Relaxed crystal structures

As2O3 (P21/c), relaxed in HSE06+D3:
{"group": "P2_1/c", "cell": {"a": 8.018, "b": 4.543, "c": 10.706, "beta": 125.4}, "sites": [["As", "4e", 0.0557, 0.2174, 0.3749], ["As", "4e", 0.4217, 0.6712, 0.3054], ["O", "4e", 0.0915, 0.6261, 0.8152], ["O", "4e", 0.1668, 0.6392, 0.1322], ["O", "4e", 0.4619, 0.0496, 0.2866]]}

As2O3 (I-43m), relaxed in HSE06+D3:
{"group": "I-43m", "cell": {"a": 7.252}, "sites": [["As", "8c", 0.1559, 0.1559, 0.1559], ["O", "12e", 0.2654, 0, 0]]}

As2O3 (P21/c), relaxed in HSE06+D3:
{"group": "P2_1/n", "cell": {"a": 5.286, "b": 12.846, "c": 4.506, "beta": 94.71}, "sites": [["As", "4e", 0.2653, 0.0997, 0.0456], ["As", "4e", 0.3585, 0.3517, 0.0067], ["O", "4e", 0.4365, 0.218, 0.0734], ["O", "4e", 0.6622, 0.3999, 0.1591], ["O", "4e", 0.9573, 0.1396, 0.1382]]}

As2O3 (I-43d), relaxed in HSE06+D3:
{"group": "I-43d", "cell": {"a": 8.588}, "sites": [["As", "16c", 0.0782, 0.0782, 0.0782], ["O", "24d", 0.1676, 0, 0.25]]}

As2O3 (R3c), relaxed in HSE06+D3:
{"group": "R3c", "cell": {"a": 9.748, "c": 12.468}, "sites": [["As", "6a", 0, 0, 0.1576], ["As", "18b", 0.201, 0.1778, 0.9481], ["O", "18b", 0.1705, 0.1498, 0.09], ["O", "18b", 0.1502, -0.0196, 0.9116]]}
